Relaxed structures: Pnna BiTaO4(110) on Fd-3m C(111)

1 cell of BiTaO4(110) on 12 of C(111), with [001] along [10-1]; the film is strained by +1.4% and +0.3% in the plane and −0.5% along its normal. The learned potential PET-MAD placed the film on the substrate, for up to three pairs of terminations. DFT then relaxed up to 6 Å on each side of the interface, with the rest of the substrate held and the rest of the film rigid, and the same atoms of each slab alone.

The interface (16 Bi, 168 C, 12 H, 64 O and 16 Ta atoms), relaxed in r2SCAN+rVV10:
276
Lattice="-5.0329 0 0 0 -13.0759 0 0 0 50.4" pbc="T T F"
H -3.773 -12.35 7.387
H -1.257 -12.35 7.387
H -5.031 -10.171 7.387
H -2.515 -10.171 7.387
H -3.773 -7.991 7.387
H -1.257 -7.991 7.387
H -5.031 -5.812 7.387
H -2.515 -5.812 7.387
H -3.773 -3.632 7.387
H -1.257 -3.632 7.387
H -5.031 -1.453 7.387
H -2.515 -1.453 7.387
C -3.774 -12.35 8.487
C -1.258 -12.35 8.487
C -2.516 -10.171 8.487
C 0 -10.171 8.487
C -3.774 -7.991 8.487
C -1.258 -7.991 8.487
C -2.516 -5.812 8.487
C 0 -5.812 8.487
C -3.774 -3.633 8.487
C -1.258 -3.633 8.487
C -2.516 -1.453 8.487
C 0 -1.453 8.487
C -5.032 -11.624 8.971
C -2.516 -11.624 8.971
C -3.774 -9.444 8.971
C -1.258 -9.444 8.971
C -5.032 -7.265 8.971
C -2.516 -7.265 8.971
C -3.774 -5.086 8.971
C -1.258 -5.086 8.971
C -5.032 -2.906 8.971
C -2.516 -2.906 8.971
C -3.774 -0.727 8.971
C -1.258 -0.727 8.971
C -2.516 -11.623 10.513
C 0 -11.623 10.513
C -3.775 -9.444 10.513
C -1.258 -9.444 10.513
C -2.516 -7.265 10.513
C 0 -7.265 10.513
C -3.775 -5.085 10.513
C -1.258 -5.085 10.513
C -2.516 -2.906 10.513
C 0 -2.906 10.513
C -3.775 -0.727 10.513
C -1.258 -0.727 10.513
C -3.774 -10.897 11.025
C -1.258 -10.897 11.025
C -2.516 -8.718 11.025
C 0 -8.718 11.025
C -3.774 -6.538 11.025
C -1.258 -6.538 11.025
C -2.516 -4.359 11.025
C 0 -4.359 11.025
C -3.774 -2.18 11.025
C -1.258 -2.18 11.025
C -2.516 0 11.025
C 0 0 11.025
C -3.775 -10.897 12.563
C -1.258 -10.897 12.563
C -2.517 -8.717 12.563
C 0 -8.717 12.563
C -3.775 -6.538 12.563
C -1.258 -6.538 12.563
C -2.517 -4.359 12.563
C 0 -4.359 12.563
C -3.775 -2.179 12.563
C -1.258 -2.179 12.563
C -2.517 0 12.563
C 0 0 12.563
C -3.775 -12.349 13.077
C -1.258 -12.349 13.077
C -2.517 -10.17 13.077
C 0 -10.17 13.077
C -3.775 -7.991 13.077
C -1.258 -7.991 13.077
C -2.517 -5.812 13.077
C 0 -5.812 13.077
C -3.775 -3.632 13.077
C -1.258 -3.632 13.077
C -2.517 -1.453 13.077
C 0 -1.453 13.077
C -3.775 -12.349 14.618
C -1.258 -12.349 14.618
C -2.517 -10.17 14.618
C 0 -10.17 14.618
C -3.775 -7.991 14.618
C -1.258 -7.991 14.618
C -2.517 -5.812 14.618
C 0 -5.812 14.618
C -3.775 -3.632 14.618
C -1.258 -3.632 14.618
C -2.517 -1.453 14.618
C 0 -1.453 14.618
C -2.517 -11.623 15.131
C 0 -11.623 15.131
C -3.775 -9.444 15.131
C -1.258 -9.444 15.131
C -2.517 -7.264 15.131
C 0 -7.264 15.131
C -3.775 -5.085 15.131
C -1.258 -5.085 15.131
C -2.517 -2.906 15.131
C 0 -2.906 15.131
C -3.775 -0.726 15.131
C -1.258 -0.726 15.131
C -2.517 -11.623 16.672
C 0 -11.623 16.672
C -3.775 -9.444 16.672
C -1.258 -9.444 16.672
C -2.517 -7.264 16.672
C 0 -7.264 16.672
C -3.775 -5.085 16.672
C -1.258 -5.085 16.672
C -2.517 -2.906 16.672
C 0 -2.906 16.672
C -3.775 -0.726 16.672
C -1.258 -0.726 16.672
C -3.775 -10.897 17.186
C -1.258 -10.897 17.186
C -2.517 -8.717 17.186
C 0 -8.717 17.186
C -3.775 -6.538 17.186
C -1.258 -6.538 17.186
C -2.517 -4.359 17.186
C 0 -4.359 17.186
C -3.775 -2.179 17.186
C -1.258 -2.179 17.186
C -2.517 0 17.186
C 0 0 17.186
C -2.512 -13.072 18.739
C -3.772 -10.895 18.747
C -1.258 -10.903 18.746
C -2.525 -8.713 18.725
C -0.005 -8.719 18.736
C -3.778 -6.534 18.728
C -1.265 -6.535 18.723
C -2.52 -4.359 18.731
C -0.007 -4.355 18.718
C -3.765 -2.172 18.733
C -1.251 -2.179 18.744
C -5.028 -13.074 18.755
C -3.768 -12.339 19.237
C -5.032 -10.182 19.205
C -2.515 -10.169 19.245
C -3.79 -7.985 19.241
C -1.262 -7.986 19.224
C -0.007 -5.807 19.228
C -3.779 -3.631 19.204
C -1.264 -3.632 19.236
C -5.019 -1.456 19.234
C -2.498 -1.438 19.244
C -1.259 -12.353 19.254
C -2.522 -5.811 19.259
C -1.275 -7.984 20.747
C -3.789 -3.61 20.732
C -1.244 -12.33 20.842
C -2.508 -10.152 20.786
C -3.787 -7.986 20.79
C -0.021 -5.793 20.754
C -2.524 -1.431 20.811
C -3.768 -12.333 20.905
C -2.524 -5.808 20.855
C -1.271 -3.621 20.866
C -5.009 -1.443 20.919
C -5.022 -10.146 21.034
C -5.019 -11.587 21.142
C -0.013 -2.897 21.144
C -3.763 -0.707 21.242
C -3.747 -9.412 21.308
C -1.27 -9.408 21.273
C -2.534 -7.29 21.284
C -0.029 -7.244 21.273
C -3.812 -5.054 21.284
C -1.254 -5.087 21.337
C -2.544 -2.881 21.263
C -2.478 -11.582 21.389
C -1.252 -0.712 21.389
O -0.16 -7.186 22.669
O -3.947 -4.896 22.675
O -2.378 -11.498 22.784
O -1.249 -0.768 22.795
Bi -2.407 -8.793 23.204
Bi -3.383 -2.736 23.366
Ta -0.865 -5.524 23.533
O -1.637 -3.777 24.011
Ta -1.202 -12.504 24.329
O -2.24 -6.48 24.385
O -0.326 -10.875 24.604
O -4.72 -5.193 24.983
O -4.469 -8.084 25.168
O -0.011 -0.505 25.266
O -2.566 -12.412 25.598
Ta -3.592 -6.569 25.838
O -2.789 -2.022 25.908
Bi -3.961 -10.073 26.03
Bi -1.233 -3.394 26.328
O -2.692 -4.941 26.707
O -2.331 -7.722 26.787
Ta -3.618 -0.594 26.942
O -4.469 -11.93 27.431
O -4.783 -6.514 27.42
O -0.302 -9.422 27.579
O -4.889 -1.687 27.819
Ta -1.074 -7.693 28.191
O -2.337 -0.523 28.413
O -1.915 -3.264 28.49
Bi -0.931 -11.248 28.823
Bi -3.446 -4.711 28.824
O -2.345 -8.898 29.226
O -1.907 -6.155 29.153
Ta -1.081 -1.775 29.514
O -4.887 -7.75 29.809
O -0.262 -0.035 30.028
O -4.424 -10.611 30.149
O -4.833 -2.9 30.364
Ta -3.6 -8.871 30.657
O -2.346 -1.749 30.938
O -2.771 -4.486 31.02
Bi -3.751 -12.472 31.35
Bi -1.237 -5.933 31.349
O -2.777 -7.374 31.676
O -2.337 -10.112 31.754
Ta -3.6 -2.994 32.044
O -4.829 -8.97 32.337
O -4.423 -1.256 32.55
O -0.258 -11.831 32.676
O -4.881 -4.119 32.894
Ta -1.082 -10.092 33.185
O -1.915 -5.706 33.545
O -2.337 -2.965 33.467
Bi -3.446 -7.154 33.879
Bi -0.931 -0.614 33.877
O -1.907 -8.598 34.207
O -2.345 -11.341 34.28
Ta -1.081 -4.217 34.568
O -4.887 -10.192 34.864
O -0.262 -2.478 35.083
O -4.424 -13.053 35.203
O -4.833 -5.342 35.418
Ta -3.6 -11.313 35.711
O -2.346 -4.191 35.992
O -2.771 -6.929 36.075
Bi -1.237 -8.375 36.403
Bi -3.751 -1.839 36.404
O -2.777 -9.816 36.73
O -2.337 -12.555 36.809
Ta -3.6 -5.436 37.098
O -4.794 -11.417 37.428
O -4.345 -3.741 37.694
O -0.245 -1.24 37.749
O -4.835 -6.594 38.016
Ta -1.014 -12.596 38.23
O -2.242 -5.441 38.455
O -1.917 -8.21 38.566
Bi -3.454 -9.678 38.918
O -2.499 -0.899 38.971
Bi -0.991 -3.037 39.115
O -1.985 -11.138 39.292
Ta -1.171 -6.658 39.537
O -0.131 -12.728 40.009
O -0.233 -5.133 40.359
O -0.095 -8.006 40.516
O -4.668 -2.398 40.494
Ta -3.326 -1.06 40.625
O -2.582 -6.601 40.85
O -2.827 -9.48 41.224
O -2.207 -2.353 41.247
Bi -1.361 -11.278 41.416
Bi -3.623 -4.938 41.686
O -2.915 -12.639 41.755
Ta -4.097 -8.259 42.05
O -4.209 -6.544 42.911
O -0.063 -9.346 43.015

The slab of Fd-3m C(111) alone (168 C and 12 H atoms), relaxed in r2SCAN+rVV10:
180
Lattice="-5.0329 0 0 0 -13.0759 0 0 0 28" pbc="T T F"
H -3.773 -12.35 7.017
H -1.257 -12.35 7.017
H -5.031 -10.171 7.017
H -2.515 -10.171 7.017
H -3.773 -7.991 7.017
H -1.257 -7.991 7.017
H -5.031 -5.812 7.017
H -2.515 -5.812 7.017
H -3.773 -3.632 7.017
H -1.257 -3.632 7.017
H -5.031 -1.453 7.017
H -2.515 -1.453 7.017
C -3.774 -12.35 8.117
C -1.258 -12.35 8.117
C -2.516 -10.171 8.117
C 0 -10.171 8.117
C -3.774 -7.991 8.117
C -1.258 -7.991 8.117
C -2.516 -5.812 8.117
C 0 -5.812 8.117
C -3.774 -3.633 8.117
C -1.258 -3.633 8.117
C -2.516 -1.453 8.117
C 0 -1.453 8.117
C -5.032 -11.624 8.601
C -2.516 -11.624 8.601
C -3.774 -9.444 8.601
C -1.258 -9.444 8.601
C -5.032 -7.265 8.601
C -2.516 -7.265 8.601
C -3.774 -5.086 8.601
C -1.258 -5.086 8.601
C -5.032 -2.906 8.601
C -2.516 -2.906 8.601
C -3.774 -0.727 8.601
C -1.258 -0.727 8.601
C -2.516 -11.623 10.143
C 0 -11.623 10.143
C -3.775 -9.444 10.143
C -1.258 -9.444 10.143
C -2.516 -7.265 10.143
C 0 -7.265 10.143
C -3.775 -5.085 10.143
C -1.258 -5.085 10.143
C -2.516 -2.906 10.143
C 0 -2.906 10.143
C -3.775 -0.727 10.143
C -1.258 -0.727 10.143
C -3.774 -10.897 10.656
C -1.258 -10.897 10.656
C -2.516 -8.718 10.656
C 0 -8.718 10.656
C -3.774 -6.538 10.656
C -1.258 -6.538 10.656
C -2.516 -4.359 10.656
C 0 -4.359 10.656
C -3.774 -2.18 10.656
C -1.258 -2.18 10.656
C -2.516 0 10.656
C 0 0 10.656
C -3.775 -10.897 12.193
C -1.258 -10.897 12.193
C -2.517 -8.717 12.193
C 0 -8.717 12.193
C -3.775 -6.538 12.193
C -1.258 -6.538 12.193
C -2.517 -4.359 12.193
C 0 -4.359 12.193
C -3.775 -2.179 12.193
C -1.258 -2.179 12.193
C -2.517 0 12.193
C 0 0 12.193
C -3.775 -12.349 12.707
C -1.258 -12.349 12.707
C -2.517 -10.17 12.707
C 0 -10.17 12.707
C -3.775 -7.991 12.707
C -1.258 -7.991 12.707
C -2.517 -5.812 12.707
C 0 -5.812 12.707
C -3.775 -3.632 12.707
C -1.258 -3.632 12.707
C -2.517 -1.453 12.707
C 0 -1.453 12.707
C -3.775 -12.349 14.248
C -1.258 -12.349 14.248
C -2.517 -10.17 14.248
C 0 -10.17 14.248
C -3.775 -7.991 14.248
C -1.258 -7.991 14.248
C -2.517 -5.812 14.248
C 0 -5.812 14.248
C -3.775 -3.632 14.248
C -1.258 -3.632 14.248
C -2.517 -1.453 14.248
C 0 -1.453 14.248
C -2.517 -11.623 14.761
C 0 -11.623 14.761
C -3.775 -9.444 14.761
C -1.258 -9.444 14.761
C -2.517 -7.264 14.761
C 0 -7.264 14.761
C -3.775 -5.085 14.761
C -1.258 -5.085 14.761
C -2.517 -2.906 14.761
C 0 -2.906 14.761
C -3.775 -0.726 14.761
C -1.258 -0.726 14.761
C -2.517 -11.623 16.302
C 0 -11.623 16.302
C -3.775 -9.444 16.302
C -1.258 -9.444 16.302
C -2.517 -7.264 16.302
C 0 -7.264 16.302
C -3.775 -5.085 16.302
C -1.258 -5.085 16.302
C -2.517 -2.906 16.302
C 0 -2.906 16.302
C -3.775 -0.726 16.302
C -1.258 -0.726 16.302
C -3.775 -10.897 16.816
C -1.258 -10.897 16.816
C -2.517 -8.717 16.816
C 0 -8.717 16.816
C -3.775 -6.538 16.816
C -1.258 -6.538 16.816
C -2.517 -4.359 16.816
C 0 -4.359 16.816
C -3.775 -2.179 16.816
C -1.258 -2.179 16.816
C -2.517 0 16.816
C 0 0 16.816
C -3.779 -10.9 18.374
C -1.261 -10.893 18.374
C -2.519 -8.716 18.374
C -0.001 -8.716 18.371
C -3.776 -6.537 18.37
C -1.258 -6.535 18.372
C -5.032 -4.358 18.372
C -2.514 -4.359 18.375
C -3.774 -2.18 18.374
C -1.255 -2.179 18.372
C -2.517 0 18.376
C -0.003 0 18.371
C -3.777 -12.352 18.854
C -1.258 -12.346 18.854
C -2.522 -10.168 18.857
C -0.001 -10.168 18.855
C -3.777 -7.989 18.852
C -1.259 -7.988 18.858
C -5.032 -5.81 18.855
C -2.518 -5.812 18.857
C -3.773 -3.634 18.855
C -1.256 -3.631 18.859
C -5.03 -1.452 18.855
C -2.514 -1.455 18.855
C -3.779 -12.339 20.547
C -1.262 -12.338 20.547
C -2.517 -10.159 20.541
C -3.776 -7.981 20.545
C -1.259 -7.98 20.533
C -2.519 -5.803 20.538
C -0.003 -5.804 20.546
C -3.781 -3.623 20.546
C -1.264 -3.622 20.548
C -2.524 -1.444 20.538
C -0.007 -1.443 20.549
C -0.002 -10.159 20.55
C -2.521 -11.611 20.814
C -0.004 -11.613 20.817
C -3.775 -9.433 20.817
C -1.26 -9.431 20.811
C -2.517 -7.255 20.808
C -0.002 -7.257 20.812
C -3.777 -5.077 20.811
C -1.261 -5.075 20.811
C -2.523 -2.895 20.815
C -0.006 -2.896 20.818
C -3.78 -0.715 20.814
C -1.267 -0.715 20.811

The strained slab of Pnna BiTaO4(110) alone (16 Bi, 64 O and 16 Ta atoms), relaxed in r2SCAN+rVV10:
96
Lattice="-5.0329 0 0 0 -13.0759 0 0 0 34.56" pbc="T T F"
O -0.404 -6.33 6.895
O -4.307 -3.564 7.151
Ta -0.416 -4.755 7.888
O -1.664 -0.155 7.988
Bi -0.966 -8.139 8.078
Bi -3.17 -1.828 8.377
O -1.771 -3.546 8.578
O -4.374 -11.248 8.941
O -2.042 -6.567 9.004
O -1.697 -10.292 9.186
Ta -0.943 -12.204 9.33
O -4.357 -8.071 9.413
O -4.589 -5.18 9.466
O -4.773 -0.617 9.948
Ta -3.432 -6.578 10.376
Bi -3.393 -10.214 10.487
O -2.705 -2.015 10.533
O -2.251 -12.316 10.758
Bi -1.2 -3.464 11
O -2.698 -4.979 11.292
O -2.346 -7.784 11.393
Ta -3.621 -0.594 11.69
O -4.785 -6.664 11.864
O -4.528 -12.037 12.056
O -0.331 -9.501 12.263
O -4.847 -1.82 12.488
Ta -0.991 -7.839 12.805
O -2.309 -0.6 13.072
O -1.887 -3.341 13.15
Bi -0.904 -11.325 13.483
Bi -3.418 -4.789 13.484
O -1.879 -6.233 13.813
O -2.317 -8.976 13.886
Ta -1.053 -1.852 14.174
O -4.859 -7.827 14.469
O -0.234 -0.113 14.688
O -4.396 -10.688 14.809
O -4.806 -2.977 15.023
Ta -3.572 -8.948 15.317
O -2.318 -1.826 15.597
O -2.743 -4.564 15.68
Bi -3.723 -12.55 16.01
Bi -1.209 -6.011 16.009
O -2.749 -7.451 16.336
O -2.309 -10.19 16.414
Ta -3.572 -3.071 16.704
O -4.801 -9.047 16.997
O -4.396 -1.333 17.21
O -0.23 -11.908 17.337
O -4.853 -4.197 17.554
Ta -1.054 -10.169 17.844
O -2.309 -3.043 18.127
O -1.887 -5.783 18.205
Bi -3.418 -7.231 18.538
Bi -0.904 -0.691 18.537
O -2.317 -11.418 18.94
O -1.879 -8.675 18.867
Ta -1.053 -4.295 19.228
O -4.859 -10.269 19.524
O -0.234 -2.555 19.743
O -4.396 -0.054 19.863
O -4.806 -5.419 20.078
Ta -3.572 -11.39 20.371
O -2.743 -7.006 20.735
O -2.318 -4.268 20.652
Bi -1.209 -8.453 21.063
Bi -3.723 -1.916 21.064
O -2.749 -9.893 21.39
O -2.309 -12.632 21.469
Ta -3.572 -5.513 21.758
O -4.766 -11.494 22.088
O -4.317 -3.819 22.354
O -0.217 -1.317 22.409
O -4.806 -6.672 22.676
Ta -0.987 -12.673 22.89
O -2.214 -5.518 23.114
O -1.889 -8.288 23.226
Bi -3.425 -9.755 23.578
O -2.471 -0.976 23.631
Bi -0.963 -3.114 23.775
O -1.957 -11.215 23.952
Ta -1.143 -6.735 24.197
O -0.103 -12.805 24.669
O -0.205 -5.21 25.019
O -0.067 -8.083 25.175
O -4.64 -2.475 25.154
Ta -3.298 -1.138 25.285
O -2.554 -6.678 25.51
O -2.799 -9.557 25.884
O -2.179 -2.431 25.907
Bi -1.333 -11.355 26.076
Bi -3.595 -5.015 26.346
O -2.887 -12.716 26.415
Ta -4.069 -8.336 26.71
O -4.181 -6.621 27.57
O -0.035 -9.423 27.675

The interface (16 Bi, 168 C, 12 H, 64 O and 16 Ta atoms), relaxed in r2SCAN+rVV10:
276
Lattice="-5.0329 0 0 0 -13.0759 0 0 0 50.4" pbc="T T F"
H -3.773 -12.35 6.781
H -1.257 -12.35 6.781
H -5.031 -10.171 6.781
H -2.515 -10.171 6.781
H -3.773 -7.991 6.781
H -1.257 -7.991 6.781
H -5.031 -5.812 6.781
H -2.515 -5.812 6.781
H -3.773 -3.632 6.781
H -1.257 -3.632 6.781
H -5.031 -1.453 6.781
H -2.515 -1.453 6.781
C -3.774 -12.35 7.881
C -1.258 -12.35 7.881
C -2.516 -10.171 7.881
C 0 -10.171 7.881
C -3.774 -7.991 7.881
C -1.258 -7.991 7.881
C -2.516 -5.812 7.881
C 0 -5.812 7.881
C -3.774 -3.633 7.881
C -1.258 -3.633 7.881
C -2.516 -1.453 7.881
C 0 -1.453 7.881
C -5.032 -11.624 8.365
C -2.516 -11.624 8.365
C -3.774 -9.444 8.365
C -1.258 -9.444 8.365
C -5.032 -7.265 8.365
C -2.516 -7.265 8.365
C -3.774 -5.086 8.365
C -1.258 -5.086 8.365
C -5.032 -2.906 8.365
C -2.516 -2.906 8.365
C -3.774 -0.727 8.365
C -1.258 -0.727 8.365
C -2.516 -11.623 9.907
C 0 -11.623 9.907
C -3.775 -9.444 9.907
C -1.258 -9.444 9.907
C -2.516 -7.265 9.907
C 0 -7.265 9.907
C -3.775 -5.085 9.907
C -1.258 -5.085 9.907
C -2.516 -2.906 9.907
C 0 -2.906 9.907
C -3.775 -0.727 9.907
C -1.258 -0.727 9.907
C -3.774 -10.897 10.42
C -1.258 -10.897 10.42
C -2.516 -8.718 10.42
C 0 -8.718 10.42
C -3.774 -6.538 10.42
C -1.258 -6.538 10.42
C -2.516 -4.359 10.42
C 0 -4.359 10.42
C -3.774 -2.18 10.42
C -1.258 -2.18 10.42
C -2.516 0 10.42
C 0 0 10.42
C -3.775 -10.897 11.957
C -1.258 -10.897 11.957
C -2.517 -8.717 11.957
C 0 -8.717 11.957
C -3.775 -6.538 11.957
C -1.258 -6.538 11.957
C -2.517 -4.359 11.957
C 0 -4.359 11.957
C -3.775 -2.179 11.957
C -1.258 -2.179 11.957
C -2.517 0 11.957
C 0 0 11.957
C -3.775 -12.349 12.471
C -1.258 -12.349 12.471
C -2.517 -10.17 12.471
C 0 -10.17 12.471
C -3.775 -7.991 12.471
C -1.258 -7.991 12.471
C -2.517 -5.812 12.471
C 0 -5.812 12.471
C -3.775 -3.632 12.471
C -1.258 -3.632 12.471
C -2.517 -1.453 12.471
C 0 -1.453 12.471
C -3.775 -12.349 14.012
C -1.258 -12.349 14.012
C -2.517 -10.17 14.012
C 0 -10.17 14.012
C -3.775 -7.991 14.012
C -1.258 -7.991 14.012
C -2.517 -5.812 14.012
C 0 -5.812 14.012
C -3.775 -3.632 14.012
C -1.258 -3.632 14.012
C -2.517 -1.453 14.012
C 0 -1.453 14.012
C -2.517 -11.623 14.526
C 0 -11.623 14.526
C -3.775 -9.444 14.526
C -1.258 -9.444 14.526
C -2.517 -7.264 14.526
C 0 -7.264 14.526
C -3.775 -5.085 14.526
C -1.258 -5.085 14.526
C -2.517 -2.906 14.526
C 0 -2.906 14.526
C -3.775 -0.726 14.526
C -1.258 -0.726 14.526
C -2.517 -11.623 16.067
C 0 -11.623 16.067
C -3.775 -9.444 16.067
C -1.258 -9.444 16.067
C -2.517 -7.264 16.067
C 0 -7.264 16.067
C -3.775 -5.085 16.067
C -1.258 -5.085 16.067
C -2.517 -2.906 16.067
C 0 -2.906 16.067
C -3.775 -0.726 16.067
C -1.258 -0.726 16.067
C -3.775 -10.897 16.58
C -1.258 -10.897 16.58
C -2.517 -8.717 16.58
C 0 -8.717 16.58
C -3.775 -6.538 16.58
C -1.258 -6.538 16.58
C -2.517 -4.359 16.58
C 0 -4.359 16.58
C -3.775 -2.179 16.58
C -1.258 -2.179 16.58
C -2.517 0 16.58
C 0 0 16.58
C -2.518 -13.073 18.116
C -3.774 -10.897 18.128
C -1.262 -10.897 18.128
C -2.518 -8.716 18.113
C -0.001 -8.721 18.133
C -3.77 -6.541 18.135
C -1.258 -6.538 18.143
C -2.519 -4.357 18.148
C -0.001 -4.357 18.148
C -3.776 -2.174 18.128
C -1.263 -2.176 18.131
C -0.003 -0.001 18.125
C -1.263 -12.35 18.626
C -3.773 -12.35 18.624
C -2.517 -10.165 18.621
C -0.002 -10.181 18.62
C -3.775 -7.993 18.622
C -1.26 -7.994 18.62
C -5.024 -5.813 18.607
C -2.517 -5.813 18.632
C -3.777 -3.626 18.628
C -1.261 -3.629 18.635
C -0.006 -1.453 18.647
C -2.52 -1.44 18.628
C -2.518 -10.143 20.145
C -3.783 -12.328 20.195
C -1.254 -12.328 20.203
C -3.778 -7.979 20.185
C -1.255 -7.975 20.191
C -2.517 -1.462 20.183
C -0.005 -1.462 20.191
C -2.514 -5.819 20.314
C -3.767 -3.635 20.273
C -1.254 -3.635 20.321
C -0.005 -10.149 20.389
C -0.002 -5.809 20.386
C -0.001 -11.6 20.533
C -3.773 -5.082 20.548
C -5.031 -7.27 20.565
C -1.256 -5.082 20.613
C -2.513 -2.898 20.579
C -2.516 -11.578 20.687
C -3.752 -9.417 20.688
C -1.291 -9.41 20.696
C -2.517 -7.294 20.719
C -5.016 -2.893 20.74
C -3.788 -0.724 20.69
C -1.263 -0.725 20.724
O -2.514 -11.483 22.065
O -3.831 -0.763 22.068
O -1.276 -0.751 22.114
Bi -2.559 -8.789 22.633
Bi -4.881 -2.599 23.124
O -3.452 -4.392 23.304
Ta -2.586 -12.911 23.444
O -3.204 -1.483 24.23
O -3.767 -11.748 24.344
O -1.898 -6.748 24.632
O -1.204 -12.797 24.704
Ta -2.757 -5.037 24.897
O -0.869 -9.924 24.988
O -1.207 -4.082 25.352
Ta -0.089 -11.462 25.713
Bi -0.569 -7.872 25.959
O -4.081 -5.87 26.002
O -3.749 -3.393 26.006
Bi -2.696 -1.512 26.41
O -4.373 -0.154 26.695
O -3.891 -10.43 26.824
Ta -0.071 -4.393 27.07
O -1.351 -11.512 27.29
O -1.12 -6.043 27.414
O -1.852 -8.629 27.582
O -1.294 -3.221 27.929
Ta -2.599 -10.382 28.212
O -3.846 -4.472 28.481
O -3.423 -1.732 28.559
Bi -2.44 -6.823 28.892
Bi -4.955 -0.284 28.893
O -3.416 -11.916 29.222
O -3.854 -9.173 29.295
Ta -2.59 -3.22 29.583
O -1.363 -10.321 29.878
O -1.771 -4.96 30.097
O -0.9 -7.46 30.218
O -1.31 -2.095 30.433
Ta -0.076 -9.2 30.726
O -3.855 -3.246 31.006
O -4.279 -0.509 31.089
Bi -2.746 -12.138 31.418
Bi -0.227 -5.599 31.419
O -4.286 -10.697 31.745
O -3.846 -7.959 31.823
Ta -0.076 -2.002 32.113
O -1.305 -9.101 32.406
O -0.899 -3.74 32.619
O -1.766 -6.24 32.745
O -1.357 -0.876 32.963
Ta -2.591 -7.979 33.254
O -3.846 -2.03 33.536
O -3.423 -12.365 33.614
Bi -4.955 -10.918 33.947
Bi -2.44 -4.381 33.946
O -3.416 -9.474 34.276
O -3.854 -6.731 34.349
Ta -2.59 -0.778 34.637
O -1.363 -7.879 34.933
O -1.771 -2.518 35.152
O -0.9 -5.018 35.272
O -1.31 -12.729 35.487
Ta -0.076 -6.758 35.78
O -4.279 -11.143 36.144
O -3.855 -0.804 36.061
Bi -2.746 -9.696 36.472
Bi -0.227 -3.156 36.473
O -4.286 -8.255 36.799
O -3.846 -5.516 36.878
Ta -0.076 -12.635 37.167
O -1.319 -6.704 37.429
O -0.831 -1.313 37.73
O -1.626 -3.824 37.932
O -1.415 -11.566 38.025
Ta -2.602 -5.612 38.315
O -3.866 -12.654 38.61
O -3.441 -9.874 38.663
Bi -5.026 -8.347 39.035
Bi -2.317 -2 39.137
O -3.602 -6.865 39.305
O -3.691 -4.131 39.35
Ta -2.646 -11.351 39.632
O -1.316 -5.744 39.95
O -1.731 -13.058 40.348
O -1.387 -10.271 40.508
Ta -0.109 -4.454 40.529
O -0.971 -2.743 40.632
O -4.012 -11.407 41.073
O -4.376 -8.67 41.143
Bi -0.06 -0.102 41.616
O -4.493 -4.99 42.092
Ta -0.415 -10.005 42.271
O -1.711 -8.768 42.744
Bi -3.443 -7.642 42.716
O -0.887 -11.759 42.883
O -4.266 -9.363 43.603

The strained slab of Pnna BiTaO4(110) alone (16 Bi, 64 O and 16 Ta atoms), relaxed in r2SCAN+rVV10:
96
Lattice="-5.0329 0 0 0 -13.0759 0 0 0 35.84" pbc="T T F"
O -3.473 -0.585 6.993
O -1.817 -11.255 7.722
Bi -4.303 -2.313 7.906
O -1 -1.187 7.886
Ta -2.303 -13.012 8.326
O -3.198 -4.909 8.515
Bi -2.626 -9.846 9.012
O -3.717 -11.611 9.529
O -3.373 -1.253 9.473
O -1.718 -7.184 9.961
O -1.302 -12.736 10.091
Ta -2.564 -5.463 10.077
O -0.932 -9.942 10.252
O -1.338 -4.189 10.643
Ta -0.054 -11.669 10.978
O -4.025 -5.826 11.241
O -4.059 -3.113 11.274
Bi -0.359 -7.929 11.455
Bi -2.684 -1.583 11.568
O -4.282 -0.075 11.937
O -3.829 -10.359 11.971
Ta -0.062 -4.33 12.279
O -1.261 -11.44 12.575
O -1.066 -6.107 12.654
O -1.84 -8.624 12.866
O -1.333 -3.229 13.169
Ta -2.615 -10.367 13.435
O -3.852 -4.444 13.715
O -3.429 -1.703 13.793
Bi -2.446 -6.795 14.126
Bi -4.961 -0.256 14.127
O -3.422 -11.887 14.456
O -3.86 -9.144 14.529
Ta -2.596 -3.192 14.817
O -1.369 -10.293 15.112
O -1.777 -4.931 15.331
O -0.906 -7.432 15.452
O -1.316 -2.067 15.666
Ta -0.082 -9.172 15.96
O -3.861 -3.218 16.24
O -4.286 -0.48 16.323
Bi -2.752 -12.11 16.651
Bi -0.233 -5.57 16.653
O -4.292 -10.669 16.979
O -3.853 -7.93 17.057
Ta -0.082 -1.973 17.346
O -1.312 -9.073 17.64
O -0.906 -3.711 17.853
O -1.773 -6.212 17.979
O -1.363 -0.847 18.197
Ta -2.597 -7.951 18.487
O -3.429 -12.337 18.848
O -3.852 -2.002 18.77
Bi -4.961 -10.889 19.181
Bi -2.446 -4.353 19.18
O -3.422 -9.445 19.51
O -3.86 -6.702 19.583
Ta -2.596 -0.75 19.871
O -1.369 -7.851 20.167
O -1.777 -2.489 20.386
O -0.906 -4.99 20.506
O -1.316 -12.701 20.721
Ta -0.082 -6.73 21.014
O -3.861 -0.776 21.295
O -4.286 -11.114 21.378
Bi -2.752 -9.667 21.706
Bi -0.233 -3.128 21.707
O -4.292 -8.227 22.033
O -3.853 -5.488 22.112
Ta -0.082 -12.607 22.401
O -1.325 -6.676 22.663
O -0.837 -1.284 22.964
O -1.632 -3.796 23.166
O -1.421 -11.538 23.259
Ta -2.608 -5.583 23.548
O -3.872 -12.625 23.844
O -3.447 -9.846 23.897
Bi -5.032 -8.319 24.268
Bi -2.323 -1.972 24.371
O -3.608 -6.837 24.539
O -3.697 -4.103 24.584
Ta -2.652 -11.323 24.866
O -1.322 -5.715 25.184
O -1.737 -13.029 25.581
O -1.393 -10.243 25.742
Ta -0.115 -4.426 25.763
O -0.977 -2.714 25.866
O -4.018 -11.378 26.306
O -4.382 -8.642 26.377
Bi -0.066 -0.074 26.849
O -4.499 -4.962 27.326
Ta -0.421 -9.977 27.505
Bi -3.45 -7.613 27.95
O -1.717 -8.739 27.977
O -0.893 -11.73 28.117
O -4.272 -9.335 28.837
